Relaxed crystal structures

Sr2Al2SiO7 (Cmm2), relaxed in r2SCAN:
{"group": "Cmm2", "cell": {"a": 11.134, "b": 11.046, "c": 5.282}, "sites": [["Sr", "4d", 0.3445, 0, 0.508], ["Sr", "4e", 0, 0.1678, 0.487], ["Al", "4c", 0.25, 0.25, 1.0123], ["Al", "4e", 0, 0.3579, 0.0388], ["Si", "4d", 0.1408, 0, 0.9642], ["O", "2a", 0, 0, 0.85], ["O", "2b", 0, 0.5, 0.1753], ["O", "4d", 0.1405, 0, 0.266], ["O", "4e", 0, 0.3575, 0.713], ["O", "8f", 0.2025, 0.1194, 0.8302], ["O", "8f", 0.1255, 0.2906, 0.1894]]}
